Relaxed surfaces of PrTiO3 (Pnma)

Miller indices refer to the conventional cell with roughly a = 5.7 Å, b = 7.8 Å, c = 5.5 Å. A slab's termination, or an adsorbate's site, needn't be the most stable one. Unless it was free, the lattice is the bulk crystal's, which may come from another functional.

A (100) slab with N added as an adsorbate (1 N, 24 O, 8 Pr and 8 Ti atoms, net moment 0.8 μB), relaxed in RPBE with the first 28 atoms held:
41
Lattice="5.5779 0 0 0 7.9932 0 0 0 26.5588" pbc="T T F"
O 4.574 4.15 6.764
O 4.574 7.84 6.764
Pr 0.102 1.998 7.362
Ti 3.007 4.051 7.712
O 2.464 5.995 7.678
Ti 3.007 7.939 7.712
O 3.126 1.998 7.792
Pr 0.12 5.995 7.857
O 1.057 0.404 8.954
O 1.057 3.593 8.954
O 3.808 4.235 9.517
O 3.808 7.755 9.517
Pr 2.65 1.998 10.247
O 0.378 5.995 10.346
Ti 5.516 0.01 10.581
Ti 5.516 3.987 10.581
O 5.054 1.998 10.794
Pr 2.766 5.995 10.879
O 1.597 0.336 11.791
O 1.597 3.661 11.791
O 4.386 4.332 12.267
O 4.386 7.657 12.267
Pr 5.555 1.998 13.18
O 2.265 5.995 13.265
Ti 2.727 4.006 13.478
Ti 2.727 7.984 13.478
O 3.166 1.998 13.713
Pr 5.439 5.995 13.811
O 1.001 0.218 14.486
O 1.094 3.746 14.465
O 3.83 4.425 15.022
O 3.812 7.561 15.05
Ti 0.238 0.122 16.19
O 5.169 1.919 16.225
O 0.235 6.121 16.227
Pr 2.795 2.304 16.415
Ti 5.409 4.039 16.554
Pr 2.747 5.859 16.831
O 1.732 0.243 17.211
O 1.5 3.94 17.352
N 4.134 4.175 17.733

A (100) slab (24 O, 8 Pr and 8 Ti atoms, net moment 2.3 μB), relaxed in RPBE with the first 28 atoms held:
40
Lattice="5.5779 0 0 0 7.9932 0 0 0 26.5588" pbc="T T F"
O 4.574 4.15 6.764
O 4.574 7.84 6.764
Pr 0.102 1.998 7.362
Ti 3.007 4.051 7.712
O 2.464 5.995 7.678
Ti 3.007 7.939 7.712
O 3.126 1.998 7.792
Pr 0.12 5.995 7.857
O 1.057 0.404 8.954
O 1.057 3.593 8.954
O 3.808 4.235 9.517
O 3.808 7.755 9.517
Pr 2.65 1.998 10.247
O 0.378 5.995 10.346
Ti 5.516 0.01 10.581
Ti 5.516 3.987 10.581
O 5.054 1.998 10.794
Pr 2.766 5.995 10.879
O 1.597 0.336 11.791
O 1.597 3.661 11.791
O 4.386 4.332 12.267
O 4.386 7.657 12.267
Pr 5.555 1.998 13.18
O 2.265 5.995 13.265
Ti 2.727 4.006 13.478
Ti 2.727 7.984 13.478
O 3.166 1.998 13.713
Pr 5.439 5.995 13.811
O 1.01 0.243 14.533
O 1.02 3.759 14.531
O 3.85 4.398 15.108
O 3.842 7.586 15.107
Pr 2.902 1.996 16.193
O 0.358 5.998 16.25
Ti 0.205 0.058 16.355
O 5.259 1.994 16.369
Ti 0.204 3.941 16.35
Pr 2.858 5.996 16.69
O 1.779 0.16 17.296
O 1.78 3.836 17.291
